Relaxed structures from a DFT study of the intrinsic stacking fault on (111) in a random diamond-cubic Si0.167Ge0.833 alloy

They can include metastable forms and reference structures, such as a clean host or a free molecule. Learned potentials proposed many of the starting structures, and made any amorphous part.

The alloy (Ge120Si24), relaxed in r2SCAN:
144
Lattice="11.9517 -6.9003 0 0 13.8007 0 -1.992 1.1501 19.554" pbc="T T T"
Ge 1.994 -1.115 0.421
Ge 6.013 -1.125 0.395
Ge 9.928 -1.135 0.438
Si 0.018 2.305 0.413
Si 4.002 2.322 0.396
Ge 7.928 2.271 0.375
Ge 1.981 5.734 0.449
Ge 5.973 5.697 0.403
Ge 9.967 5.754 0.414
Ge -0.009 9.204 0.399
Ge 3.993 9.202 0.421
Ge 7.977 9.19 0.418
Ge 0 2.282 2.845
Ge 3.986 2.313 2.822
Ge 7.942 -4.584 2.887
Ge 5.994 -1.179 2.872
Si 9.96 -1.156 2.872
Ge 1.958 -1.122 2.891
Ge 7.973 2.282 2.856
Si 1.979 5.746 2.869
Ge 5.98 5.749 2.875
Ge 9.987 5.773 2.884
Ge 0 9.184 2.862
Ge 4.004 9.212 2.891
Ge 9.96 -3.431 3.671
Si -0.008 0.017 3.692
Ge 3.991 0.007 3.67
Ge 8.004 -0.026 3.712
Ge 5.977 3.443 3.685
Ge 1.992 3.477 3.666
Ge 9.966 3.452 3.682
Ge -0.007 6.86 3.657
Ge 3.948 6.88 3.678
Ge 7.976 6.91 3.733
Si 5.974 10.348 3.676
Ge 1.985 10.358 3.687
Ge 5.99 -3.452 6.081
Ge 9.96 -3.488 6.129
Ge 3.995 0.008 6.118
Si 7.976 0 6.119
Ge 9.948 3.446 6.131
Ge 2.021 3.471 6.124
Ge 5.96 3.469 6.135
Ge -0.017 6.891 6.112
Ge 3.994 6.862 6.132
Si 8.005 6.914 6.146
Ge 1.982 10.351 6.133
Ge -0.041 13.819 6.108
Ge 3.995 -2.306 6.922
Ge 7.978 -2.271 6.915
Ge 6.016 1.145 6.926
Ge 9.928 1.133 6.942
Ge 1.984 1.156 6.922
Ge -0.003 4.591 6.941
Si 3.987 4.594 6.931
Ge 7.967 4.637 6.937
Ge 1.988 8.037 6.938
Ge 6.016 8.032 6.908
Si 9.936 8.034 6.949
Ge -0.013 11.505 6.975
Ge 3.974 4.604 9.335
Si 9.967 8.026 9.327
Ge 3.989 -2.296 9.37
Ge 7.983 -2.299 9.368
Ge 1.977 1.139 9.369
Ge 6.019 1.167 9.379
Ge 9.958 1.185 9.404
Ge -0.021 4.603 9.388
Ge 7.987 4.574 9.392
Ge 5.991 8.043 9.361
Ge 1.945 8.075 9.387
Si -0.009 11.479 9.39
Ge 8.016 -4.623 10.159
Ge 5.988 -1.145 10.192
Ge 9.951 -1.127 10.247
Ge -0.042 2.283 10.169
Ge 3.984 2.3 10.175
Si 7.977 2.303 10.191
Ge 5.978 5.735 10.179
Ge 1.977 5.755 10.189
Ge 9.991 5.761 10.188
Si -0.019 9.24 10.173
Ge 3.983 9.194 10.176
Ge 1.961 12.624 10.171
Ge 8.02 -4.589 12.618
Ge 1.985 -1.141 12.623
Ge 6.019 -1.13 12.639
Ge -0.051 2.324 12.629
Ge 3.973 2.31 12.626
Ge 7.976 2.263 12.6
Ge 1.969 5.749 12.637
Ge 5.985 5.74 12.627
Si 9.964 5.753 12.603
Ge -0.018 9.201 12.586
Ge 3.995 9.201 12.624
Si 9.925 -1.158 12.664
Ge 6.004 -3.451 13.426
Si 9.953 -3.404 13.422
Ge 3.999 0.006 13.442
Si 7.997 -0.009 13.433
Ge 9.949 3.484 13.409
Ge 3.981 6.891 13.445
Ge 8.009 6.887 13.416
Ge 1.983 10.345 13.424
Ge -0.04 13.8 13.425
Ge 1.972 3.446 13.47
Ge 5.986 3.429 13.454
Ge -0.05 6.891 13.453
Ge 9.969 -3.435 15.827
Ge 7.947 0.02 15.849
Ge 5.989 -3.459 15.873
Ge 0.007 0.015 15.872
Ge 4.02 0.037 15.895
Ge 5.996 3.423 15.916
Si 1.989 3.463 15.879
Ge 9.933 3.466 15.871
Si -0.01 6.901 15.868
Ge 3.967 6.878 15.89
Ge 7.974 6.853 15.871
Ge 1.981 10.347 15.869
Ge 9.954 -5.739 16.679
Ge 3.986 -2.294 16.678
Ge 7.98 -2.289 16.69
Si 5.999 1.148 16.723
Ge 9.975 1.136 16.671
Ge 1.999 1.198 16.685
Ge 0.024 4.62 16.669
Ge 3.959 4.565 16.722
Si 7.962 4.587 16.687
Ge 1.952 8.031 16.681
Ge 5.976 8.029 16.684
Ge -0.009 11.512 16.69
Ge 9.957 -5.704 19.145
Ge 3.996 -2.293 19.14
Si 5.985 1.143 19.116
Ge 9.953 1.14 19.145
Ge 7.948 4.599 19.111
Ge 5.968 8.032 19.147
Ge 8.005 -2.307 19.166
Ge 2.008 1.199 19.159
Ge 0.009 4.571 19.156
Si 3.948 4.566 19.156
Ge 1.981 8.034 19.153
Ge 0.002 11.519 19.154

The alloy (Ge120Si24), relaxed in r2SCAN:
144
Lattice="11.9517 -6.9003 0 0 13.8007 0 0 -2.3001 19.5541" pbc="T T T"
Ge 7.97 -4.604 0.417
Si 2.014 -1.147 0.416
Si 6.003 -1.128 0.378
Ge 9.914 -1.128 0.396
Ge 4.012 2.306 0.439
Ge 7.937 2.272 0.378
Ge 11.947 2.317 0.412
Ge 5.978 5.707 0.403
Ge 9.967 5.737 0.415
Ge 1.982 5.752 0.41
Ge 3.981 9.221 0.422
Ge 0.011 2.3 0.456
Ge 1.992 -1.168 2.847
Ge 5.985 -1.137 2.809
Ge 7.979 -4.637 2.886
Ge 9.962 -1.156 2.869
Si 0.01 2.292 2.883
Si 3.977 2.302 2.863
Ge 7.969 2.302 2.859
Ge 1.993 5.732 2.87
Ge 5.993 5.754 2.879
Ge 9.932 5.764 2.885
Ge 0.022 9.229 2.883
Ge 3.948 9.224 2.892
Ge 11.95 -6.884 3.674
Ge 9.996 -3.475 3.705
Ge 5.979 -3.441 3.67
Ge 3.988 0.028 3.656
Ge 7.966 0 3.686
Ge 1.992 3.409 3.664
Ge 5.943 3.429 3.68
Ge 9.963 3.46 3.732
Ge 0.009 6.908 3.687
Ge 3.979 6.905 3.687
Si 7.962 6.891 3.676
Si 1.983 10.368 3.691
Ge 11.95 -6.939 6.131
Ge 5.983 -3.437 6.117
Si 9.968 -3.448 6.115
Ge 4.013 0.025 6.118
Ge 7.947 0.026 6.135
Ge 11.941 0 6.134
Ge 1.978 3.442 6.116
Ge 5.986 3.413 6.134
Si 9.992 3.465 6.146
Ge 3.976 6.901 6.133
Ge 7.979 6.895 6.081
Ge 1.949 10.37 6.108
Ge 9.967 -5.719 6.912
Ge 3.972 -2.289 6.92
Ge 8.006 -2.301 6.921
Ge 11.919 -2.315 6.942
Ge 1.987 1.142 6.94
Si 5.975 1.147 6.934
Ge 9.957 1.189 6.937
Ge 3.982 4.589 6.941
Ge 8.005 4.583 6.914
Si 11.924 4.584 6.949
Ge 5.986 8.049 6.92
Ge 1.98 8.058 6.975
Ge 5.965 1.155 9.338
Si 0.005 11.476 9.327
Ge 9.974 -5.748 9.367
Ge 3.968 -2.308 9.367
Ge 8.011 -2.282 9.375
Ge 11.95 -2.265 9.405
Ge 9.978 1.125 9.391
Ge 1.97 1.153 9.388
Ge 3.937 4.624 9.39
Ge 7.982 4.593 9.365
Si 1.983 8.03 9.389
Ge 5.981 8.055 9.368
Ge 7.98 -4.595 10.19
Ge 11.943 -4.58 10.249
Ge 1.95 -1.168 10.169
Ge 5.976 -1.151 10.173
Si 9.969 -1.148 10.19
Ge 3.969 2.302 10.193
Ge 7.972 2.283 10.181
Ge 5.975 5.744 10.177
Ge 10.007 5.726 10.162
Si 1.974 5.79 10.173
Ge 0.032 9.21 10.186
Ge 3.954 9.174 10.168
Ge 8.012 -4.583 12.637
Ge 9.97 -1.19 12.598
Ge 1.943 -1.129 12.629
Ge 5.968 -1.144 12.625
Ge 3.963 2.293 12.641
Ge 7.981 2.287 12.63
Ge 1.977 5.75 12.586
Ge 5.987 5.748 12.623
Ge 10.011 5.76 12.621
Si 0.005 9.203 12.599
Ge 3.978 9.208 12.618
Si 11.918 -4.613 12.668
Si 11.945 -6.86 13.427
Si 9.988 -3.46 13.434
Ge 5.991 -3.447 13.439
Ge 11.943 0.035 13.403
Ge 5.975 3.438 13.443
Ge 10.003 3.436 13.42
Ge 3.977 6.897 13.426
Ge 7.992 6.899 13.426
Ge 1.954 10.348 13.419
Ge 3.967 -0.011 13.475
Ge 7.98 -0.025 13.453
Ge 1.943 3.44 13.453
Ge 0.01 0.008 15.834
Ge 6.009 -3.414 15.891
Ge 9.937 -3.428 15.85
Si 3.984 0.008 15.887
Ge 7.988 -0.028 15.914
Ge 11.927 0.019 15.863
Ge 5.961 3.427 15.886
Ge 9.969 3.401 15.877
Si 1.983 3.452 15.866
Ge 3.974 6.902 15.872
Ge 7.975 6.892 15.872
Ge 1.999 10.366 15.865
Ge 9.97 -5.742 16.679
Ge 3.988 -2.261 16.692
Si 7.982 -2.302 16.723
Ge 5.954 1.116 16.723
Si 9.956 1.132 16.685
Ge 2.016 1.169 16.662
Ge 0.015 4.593 16.663
Ge 3.948 4.585 16.676
Ge 7.968 4.579 16.68
Ge 1.981 8.066 16.688
Ge 5.978 8.061 16.693
Ge 0.001 11.503 16.696
Ge 9.968 -5.749 19.148
Si 7.933 -2.313 19.118
Ge 11.937 -2.291 19.135
Ge 2.005 1.145 19.141
Ge 9.943 1.137 19.108
Ge 3.982 4.603 19.145
Ge 7.97 4.59 19.141
Ge 3.996 -2.319 19.169
Si 5.968 1.129 19.155
Ge 1.988 8.092 19.152
Ge 5.982 8.089 19.164
Ge 0.039 11.489 19.171

The alloy (Ge120Si24), relaxed in r2SCAN:
144
Lattice="11.9517 -6.9003 0 0 13.8007 0 1.992 1.1501 19.5544" pbc="T T T"
Ge 11.963 -4.59 0.416
Ge 6.004 -1.104 0.396
Ge 9.924 -1.119 0.399
Si 4.022 2.312 0.409
Si 7.931 2.277 0.362
Ge 11.933 2.298 0.409
Ge 5.974 5.686 0.429
Ge 9.962 5.734 0.413
Ge 3.99 9.197 0.407
Ge 7.974 9.199 0.418
Ge 2.007 12.676 0.418
Ge 1.986 5.738 0.462
Ge 3.983 2.283 2.842
Ge 7.964 2.301 2.799
Ge 11.926 -4.577 2.886
Ge 9.962 -1.177 2.875
Ge 5.946 -1.12 2.874
Ge 11.958 2.288 2.878
Si 1.997 5.737 2.887
Si 5.966 5.737 2.856
Ge 9.966 5.752 2.881
Ge 3.989 9.181 2.867
Ge 7.988 9.211 2.888
Ge 2.019 12.681 2.887
Si 9.955 -3.451 3.676
Si 3.98 0.018 3.686
Ge 7.968 0.009 3.678
Ge 11.984 -0.029 3.708
Ge 9.952 3.442 3.677
Ge 1.993 3.465 3.68
Ge 5.978 3.471 3.663
Ge 3.984 6.855 3.658
Ge 7.929 6.878 3.674
Ge 11.96 6.916 3.736
Ge 2.004 10.357 3.687
Ge 5.971 10.362 3.683
Ge 9.971 -3.451 6.081
Ge 3.944 0.018 6.105
Ge 7.974 0.01 6.124
Si 11.957 -0.003 6.117
Ge 1.991 3.409 6.135
Ge 6.005 3.47 6.123
Ge 9.935 3.469 6.129
Ge 3.969 6.889 6.112
Ge 7.973 6.862 6.129
Si 11.986 6.916 6.148
Ge 1.981 10.348 6.134
Ge 5.965 10.355 6.131
Ge 7.976 -2.304 6.924
Ge 11.959 -2.273 6.917
Ge 9.996 1.145 6.924
Ge 5.962 1.157 6.926
Ge 3.979 4.589 6.941
Si 7.966 4.595 6.931
Ge 11.945 4.636 6.931
Ge 1.958 8.031 6.938
Ge 5.97 8.04 6.937
Ge 9.994 8.033 6.909
Si 1.967 1.131 6.951
Ge 3.971 11.507 6.977
Si 1.999 1.124 9.329
Ge 7.957 4.605 9.335
Ge 7.973 -2.297 9.372
Ge 11.966 -2.3 9.37
Ge 5.959 1.139 9.372
Ge 10.002 1.167 9.378
Ge 3.962 4.602 9.389
Ge 11.968 4.574 9.387
Ge 9.973 8.044 9.362
Ge 1.989 8.085 9.402
Ge 5.928 8.076 9.386
Si 3.975 11.48 9.392
Ge 12.001 -4.625 10.162
Ge 5.947 -1.177 10.173
Ge 9.973 -1.145 10.193
Ge 3.943 2.283 10.172
Ge 7.968 2.3 10.173
Si 11.962 2.304 10.188
Ge 9.963 5.735 10.177
Ge 1.984 5.772 10.248
Ge 5.963 5.756 10.188
Si 3.965 9.241 10.172
Ge 7.967 9.194 10.178
Ge 2.023 12.66 10.187
Ge 12.007 -4.59 12.622
Ge 5.973 -1.143 12.625
Ge 10.007 -1.131 12.64
Ge 3.938 2.325 12.631
Ge 7.962 2.31 12.624
Ge 11.963 2.265 12.596
Ge 5.958 5.75 12.635
Ge 9.973 5.741 12.625
Ge 3.969 9.202 12.586
Ge 7.98 9.199 12.624
Si 1.997 12.653 12.602
Si 1.96 5.743 12.666
Ge 9.986 -3.453 13.424
Ge 3.946 -0.003 13.42
Ge 7.986 0.006 13.442
Si 11.982 -0.005 13.432
Ge 9.973 3.43 13.45
Si 1.989 3.496 13.426
Ge 7.968 6.889 13.447
Ge 11.993 6.885 13.421
Ge 5.969 10.344 13.429
Ge 1.982 10.385 13.409
Ge 5.961 3.447 13.468
Ge 3.937 6.891 13.45
Ge 11.929 0.027 15.848
Ge 2.004 3.465 15.833
Ge 9.966 -3.462 15.87
Ge 3.991 0.013 15.866
Ge 8.005 0.04 15.895
Ge 9.98 3.426 15.909
Si 5.979 3.466 15.876
Ge 11.955 6.849 15.878
Si 3.977 6.9 15.863
Ge 7.953 6.874 15.894
Ge 5.966 10.345 15.876
Ge 1.964 10.366 15.87
Ge 7.97 -2.289 16.685
Ge 11.957 -2.287 16.669
Ge 1.988 1.156 16.678
Ge 5.98 1.201 16.674
Si 9.979 1.157 16.727
Ge 4.015 4.622 16.668
Ge 7.948 4.563 16.732
Si 11.944 4.581 16.694
Ge 2.012 8.037 16.668
Ge 5.938 8.026 16.684
Ge 9.957 8.028 16.693
Ge 3.972 11.512 16.69
Ge 11.955 -2.284 19.134
Ge 1.989 1.155 19.143
Ge 5.987 1.203 19.143
Si 9.96 1.187 19.124
Ge 11.902 4.573 19.121
Ge 1.993 8.041 19.142
Ge 7.975 -2.279 19.15
Ge 4.035 4.587 19.154
Si 7.964 4.55 19.172
Ge 5.972 8.026 19.156
Ge 9.95 8.033 19.159
Ge 3.978 11.511 19.154

The alloy (Ge120Si24), relaxed in r2SCAN:
144
Lattice="11.9517 -6.9003 0 0 13.8007 0 0 -2.3001 19.5541" pbc="T T T"
Si 6.002 1.165 0.348
Ge 9.963 -5.745 0.402
Ge 3.978 -2.278 0.398
Ge 7.964 -2.244 0.373
Ge 9.917 1.14 0.366
Si 2.007 1.158 0.388
Ge 0.01 4.592 0.428
Ge 4.017 4.555 0.424
Ge 7.942 4.567 0.382
Ge 11.95 4.6 0.389
Ge 1.988 8.049 0.399
Ge 5.98 8.045 0.389
Ge 7.976 -2.288 2.846
Ge 1.984 1.165 2.812
Ge 5.975 1.162 2.78
Ge 9.955 1.151 2.844
Ge 9.942 -5.759 2.871
Ge 3.949 -2.322 2.87
Si 0.006 4.602 2.853
Si 3.975 4.6 2.851
Ge 7.97 4.624 2.862
Ge 6.005 8.02 2.857
Ge 1.996 8.067 2.865
Ge 0.027 11.472 2.858
Ge 1.989 3.485 3.638
Ge 5.98 -3.461 3.663
Ge 9.995 -3.431 3.689
Ge 0.007 -0.015 3.669
Ge 3.983 0.01 3.651
Ge 7.953 0.018 3.669
Ge 5.943 3.466 3.656
Ge 9.969 3.451 3.716
Ge 0.001 6.873 3.656
Ge 3.989 6.869 3.659
Si 7.976 6.9 3.658
Si 1.985 10.335 3.682
Ge 5.984 -3.449 6.127
Si 9.964 -3.441 6.118
Ge 0 -0.042 6.14
Ge 4.012 0.027 6.126
Ge 7.945 0.031 6.137
Ge 11.936 -0.006 6.127
Ge 5.985 3.415 6.13
Ge 1.973 3.451 6.112
Si 9.998 3.463 6.149
Ge 3.978 6.892 6.128
Ge 7.982 6.894 6.082
Ge 1.951 10.359 6.115
Ge 9.967 -5.716 6.916
Ge 3.973 -2.293 6.927
Ge 8.002 -2.299 6.928
Ge 1.986 1.146 6.94
Si 5.974 1.15 6.938
Ge 9.957 1.188 6.942
Ge 3.981 4.585 6.949
Ge 8.008 4.58 6.918
Ge 5.986 8.039 6.931
Ge 11.915 -2.315 6.952
Si 11.927 4.58 6.958
Ge 1.98 8.046 6.977
Ge 5.966 1.159 9.342
Si 0.007 11.475 9.334
Ge 9.973 -5.746 9.37
Ge 3.968 -2.309 9.374
Ge 8.008 -2.28 9.382
Ge 11.948 -2.264 9.412
Ge 9.98 1.125 9.396
Ge 1.969 1.157 9.39
Ge 3.938 4.625 9.397
Ge 7.984 4.594 9.369
Si 1.983 8.025 9.393
Ge 5.98 8.052 9.378
Ge 7.979 -4.592 10.196
Ge 1.95 -1.164 10.173
Ge 5.974 -1.147 10.179
Si 9.967 -1.145 10.195
Ge 3.969 2.306 10.197
Ge 7.973 2.286 10.185
Ge 5.976 5.743 10.185
Ge 10.009 5.73 10.165
Si 1.973 5.79 10.18
Ge 0.034 9.21 10.192
Ge 3.952 9.173 10.174
Ge 11.942 -4.576 10.253
Ge 8.011 -4.58 12.643
Ge 9.968 -1.186 12.602
Ge 1.944 -1.125 12.633
Ge 5.968 -1.14 12.632
Ge 3.963 2.297 12.644
Ge 7.982 2.29 12.634
Ge 5.989 5.748 12.63
Ge 1.976 5.751 12.592
Ge 10.012 5.763 12.625
Si 0.007 9.202 12.606
Ge 3.978 9.207 12.626
Si 11.916 -4.609 12.671
Si 11.946 -6.857 13.43
Si 9.987 -3.457 13.439
Ge 5.989 -3.446 13.448
Ge 11.941 0.033 13.411
Ge 10.005 3.436 13.424
Ge 3.978 6.891 13.43
Ge 7.994 6.9 13.432
Ge 1.954 10.348 13.427
Ge 3.966 -0.006 13.478
Ge 7.98 -0.021 13.459
Ge 1.942 3.439 13.456
Ge 5.976 3.437 13.452
Ge 0.01 0.011 15.837
Ge 6.007 -3.414 15.901
Ge 9.934 -3.426 15.856
Si 3.984 0.011 15.888
Ge 7.987 -0.024 15.92
Ge 11.924 0.011 15.871
Si 1.982 3.447 15.869
Ge 5.963 3.423 15.896
Ge 9.97 3.401 15.88
Ge 3.975 6.89 15.876
Ge 7.976 6.892 15.879
Ge 1.999 10.362 15.874
Ge 9.97 -5.737 16.68
Ge 3.986 -2.255 16.69
Si 7.98 -2.295 16.725
Ge 5.955 1.116 16.731
Si 9.956 1.134 16.688
Ge 2.018 1.169 16.67
Ge 0.016 4.584 16.671
Ge 3.947 4.574 16.683
Ge 7.971 4.579 16.683
Ge 1.982 8.057 16.68
Ge 5.974 8.058 16.689
Ge -0.001 11.507 16.691
Ge 9.958 -5.732 19.13
Ge 0.038 -2.274 19.144
Ge 3.994 -2.25 19.148
Si 7.935 -2.273 19.099
Ge 11.94 -2.308 19.128
Ge 2.001 1.123 19.136
Si 5.976 1.108 19.147
Ge 9.956 1.149 19.092
Ge 3.981 4.57 19.136
Ge 7.974 4.583 19.126
Ge 1.996 8.054 19.121
Ge 5.975 8.061 19.137

The alloy (Ge120Si24), relaxed in r2SCAN:
144
Lattice="11.9517 -6.9003 0 0 13.8007 0 1.992 1.1501 19.5541" pbc="T T T"
Ge 11.963 -2.309 0.44
Ge 7.967 -2.249 0.375
Ge 9.921 1.134 0.362
Si 2.012 1.152 0.393
Si 5.996 1.16 0.368
Ge 4.015 4.553 0.427
Ge 7.933 4.565 0.357
Ge 11.944 4.613 0.392
Ge 1.983 8.041 0.394
Ge 5.973 8.05 0.383
Ge 9.971 8.058 0.406
Ge 3.986 11.534 0.39
Ge 8.012 -2.308 2.848
Ge 2.024 1.143 2.82
Ge 5.946 1.136 2.812
Ge 9.956 1.139 2.837
Ge 7.949 4.598 2.824
Ge 5.968 8.047 2.849
Si 11.943 -2.32 2.872
Si 3.971 4.589 2.855
Ge 11.945 4.611 2.861
Ge 1.983 8.031 2.856
Ge 9.982 8.092 2.877
Ge 3.987 11.542 2.859
Si 10 -3.426 3.649
Si 3.979 0.012 3.657
Ge 7.956 0.003 3.663
Ge 11.942 -0.044 3.689
Ge 9.945 3.449 3.665
Ge 1.991 3.463 3.65
Ge 5.937 3.457 3.658
Ge 3.981 6.858 3.655
Ge 7.977 6.907 3.666
Ge 11.979 6.917 3.713
Ge 1.997 10.349 3.671
Ge 5.986 10.36 3.665
Ge 9.978 -3.448 6.078
Ge 3.945 0.018 6.097
Ge 7.969 0.006 6.127
Si 11.948 -0.002 6.118
Ge 1.988 3.41 6.129
Ge 5.997 3.468 6.132
Ge 9.941 3.474 6.134
Ge 3.966 6.889 6.122
Ge 7.984 6.865 6.136
Si 11.996 6.918 6.146
Ge 1.982 10.349 6.136
Ge 5.971 10.351 6.13
Ge 7.98 -2.307 6.931
Ge 11.96 -2.269 6.925
Ge 9.992 1.147 6.93
Ge 5.961 1.154 6.935
Si 7.966 4.595 6.932
Ge 11.95 4.641 6.94
Ge 1.953 8.033 6.943
Ge 5.974 8.038 6.942
Ge 10.005 8.036 6.915
Si 1.971 1.133 6.952
Ge 3.974 4.589 6.952
Ge 3.975 11.507 6.977
Si 2 1.125 9.331
Ge 7.956 4.605 9.337
Ge 7.973 -2.299 9.379
Ge 11.967 -2.299 9.377
Ge 5.957 1.137 9.38
Ge 9.999 1.168 9.384
Ge 3.958 4.601 9.399
Ge 11.969 4.575 9.395
Ge 9.977 8.045 9.368
Ge 1.986 8.084 9.407
Ge 5.929 8.075 9.391
Si 3.975 11.479 9.392
Ge 12.002 -4.625 10.167
Ge 5.944 -1.181 10.177
Ge 9.971 -1.146 10.197
Ge 3.94 2.281 10.179
Ge 7.964 2.3 10.18
Si 11.958 2.303 10.193
Ge 9.961 5.734 10.183
Ge 5.96 5.754 10.193
Si 3.963 9.239 10.173
Ge 7.967 9.191 10.184
Ge 2.023 12.66 10.191
Ge 1.98 5.773 10.257
Ge 12.005 -4.59 12.626
Ge 5.971 -1.145 12.629
Ge 10.003 -1.131 12.643
Ge 3.934 2.322 12.637
Ge 7.959 2.31 12.631
Ge 11.96 2.263 12.602
Ge 5.956 5.748 12.641
Ge 9.972 5.74 12.632
Ge 3.967 9.199 12.588
Ge 7.98 9.197 12.631
Si 1.998 12.652 12.605
Si 1.956 5.742 12.674
Ge 9.987 -3.45 13.43
Ge 3.946 -0.004 13.429
Ge 7.983 0.006 13.446
Si 11.977 -0.005 13.44
Si 1.987 3.495 13.43
Ge 11.997 6.887 13.425
Ge 5.969 10.342 13.432
Ge 1.983 10.384 13.41
Ge 5.957 3.447 13.474
Ge 9.972 3.43 13.459
Ge 3.936 6.89 13.455
Ge 7.969 6.888 13.454
Ge 2.004 3.466 15.835
Ge 9.97 -3.455 15.876
Ge 3.993 0.012 15.876
Ge 8.001 0.041 15.899
Ge 11.924 0.027 15.858
Ge 9.981 3.428 15.921
Si 5.975 3.465 15.883
Si 3.976 6.897 15.868
Ge 7.958 6.875 15.9
Ge 11.963 6.854 15.882
Ge 5.966 10.343 15.879
Ge 1.968 10.363 15.872
Ge 7.967 -2.289 16.684
Ge 11.963 -2.285 16.679
Ge 1.993 1.161 16.687
Ge 5.98 1.2 16.681
Si 9.97 1.157 16.731
Ge 4.009 4.619 16.674
Ge 7.945 4.562 16.73
Si 11.951 4.584 16.687
Ge 2.009 8.032 16.667
Ge 5.939 8.024 16.681
Ge 9.965 8.034 16.686
Ge 3.974 11.508 16.692
Ge 7.969 -2.286 19.13
Ge 11.955 -2.282 19.128
Ge 2.033 1.181 19.139
Ge 5.988 1.205 19.136
Si 9.923 1.175 19.108
Si 7.961 4.55 19.146
Ge 3.993 4.57 19.143
Ge 11.949 4.598 19.09
Ge 1.98 8.036 19.121
Ge 5.97 8.017 19.133
Ge 9.966 8.039 19.131
Ge 3.986 11.507 19.138

The alloy (Ge120Si24), relaxed in r2SCAN:
144
Lattice="11.9517 -6.9003 0 0 13.8007 0 -1.992 1.1501 19.5535" pbc="T T T"
Ge 9.968 -5.751 0.396
Ge 3.991 -2.278 0.391
Ge 7.96 -2.246 0.382
Ge 9.915 1.133 0.358
Si 2.001 1.155 0.399
Si 6.005 1.165 0.36
Ge 0.011 4.59 0.431
Ge 4.016 4.555 0.417
Ge 7.934 4.572 0.375
Ge 1.987 8.042 0.395
Ge 5.98 8.052 0.4
Ge -0.006 11.515 0.388
Ge 1.959 1.146 2.83
Ge 9.949 1.139 2.831
Ge 5.979 1.159 2.798
Si 3.975 4.597 2.84
Ge 9.997 -5.765 2.862
Ge 4.017 -2.319 2.859
Ge 7.955 -2.31 2.859
Si 0.006 4.596 2.857
Ge 7.952 4.607 2.85
Ge 1.987 8.036 2.857
Ge 5.986 8.072 2.874
Ge -0.001 11.538 2.858
Ge 3.983 0.005 3.643
Ge 1.993 3.481 3.646
Si 5.987 -3.452 3.658
Ge 9.995 -3.446 3.663
Si 0.004 0.005 3.673
Ge 7.956 0.004 3.7
Ge 5.934 3.467 3.655
Ge 9.959 3.45 3.665
Ge -0.011 6.863 3.652
Ge 3.99 6.864 3.66
Ge 7.989 6.911 3.716
Ge 1.992 10.351 3.67
Ge 5.992 -3.454 6.082
Ge 9.959 -3.489 6.137
Ge 3.993 0.008 6.113
Si 7.963 0.008 6.124
Ge 9.948 3.447 6.132
Ge 2.018 3.475 6.125
Ge 5.954 3.473 6.128
Ge -0.023 6.893 6.12
Ge 3.999 6.858 6.134
Si 8.008 6.913 6.148
Ge 1.985 10.35 6.134
Ge -0.036 13.814 6.108
Ge 3.996 -2.305 6.926
Ge 7.975 -2.267 6.92
Ge 9.92 1.135 6.949
Ge 1.983 1.157 6.926
Ge 6.006 1.151 6.933
Si 3.984 4.594 6.939
Ge 7.964 4.637 6.939
Ge 1.989 8.035 6.94
Ge 6.019 8.031 6.918
Ge -0.006 4.592 6.952
Si 9.938 8.031 6.953
Ge -0.012 11.502 6.981
Ge 3.975 4.604 9.342
Si 9.969 8.024 9.331
Ge 3.99 -2.297 9.375
Ge 7.984 -2.298 9.374
Ge 1.978 1.139 9.374
Ge 6.015 1.17 9.386
Ge 9.956 1.185 9.41
Ge -0.021 4.603 9.398
Ge 7.986 4.573 9.394
Ge 5.994 8.043 9.369
Ge 1.947 8.073 9.391
Si -0.008 11.477 9.395
Ge 8.02 -4.625 10.164
Ge 5.989 -1.144 10.197
Ge -0.04 2.281 10.176
Ge 3.983 2.3 10.184
Si 7.976 2.303 10.196
Ge 5.981 5.733 10.184
Ge 1.981 5.753 10.197
Ge 9.993 5.758 10.191
Si -0.017 9.237 10.176
Ge 3.986 9.193 10.18
Ge 1.963 12.622 10.173
Ge 9.952 -1.128 10.255
Ge 8.022 -4.59 12.623
Ge 1.987 -1.144 12.625
Ge 6.019 -1.131 12.643
Ge -0.048 2.323 12.635
Ge 3.976 2.309 12.634
Ge 7.977 2.263 12.604
Ge 1.973 5.747 12.644
Ge 5.99 5.739 12.632
Si 9.966 5.752 12.606
Ge -0.016 9.199 12.59
Ge 3.997 9.198 12.627
Si 9.925 -1.158 12.672
Ge 6.003 -3.451 13.427
Si 9.953 -3.404 13.428
Ge 3.996 0.005 13.448
Si 7.993 -0.006 13.44
Ge 9.95 3.484 13.412
Ge 8.011 6.887 13.424
Ge 1.984 10.343 13.429
Ge -0.038 13.797 13.427
Ge 1.973 3.445 13.479
Ge 5.988 3.43 13.46
Ge -0.049 6.89 13.458
Ge 3.984 6.89 13.451
Ge 9.967 -3.433 15.834
Ge 0.007 0.013 15.875
Ge 4.012 0.039 15.901
Ge 7.938 0.026 15.857
Ge 5.994 3.427 15.921
Si 1.99 3.463 15.887
Ge 9.931 3.464 15.874
Si -0.01 6.899 15.871
Ge 3.97 6.876 15.896
Ge 7.975 6.855 15.881
Ge 1.979 10.345 15.875
Ge 5.984 10.344 15.873
Ge 9.959 -5.74 16.679
Ge 3.983 -2.292 16.681
Ge 7.975 -2.285 16.683
Ge 9.975 1.134 16.668
Ge 1.993 1.199 16.694
Si 5.985 1.155 16.726
Ge 0.024 4.618 16.671
Ge 3.962 4.565 16.729
Si 7.963 4.586 16.691
Ge 1.956 8.028 16.682
Ge 5.976 8.033 16.685
Ge -0.012 11.509 16.69
Ge 10 -5.72 19.127
Ge 3.989 -2.291 19.125
Ge 7.965 -2.283 19.136
Ge 9.947 1.138 19.122
Si 5.939 1.173 19.1
Ge 0.009 4.569 19.138
Si 3.982 4.555 19.144
Ge 7.962 4.6 19.096
Ge 1.993 8.022 19.135
Ge 5.979 8.037 19.129
Ge 0.004 11.506 19.135
Ge 2.003 1.204 19.155
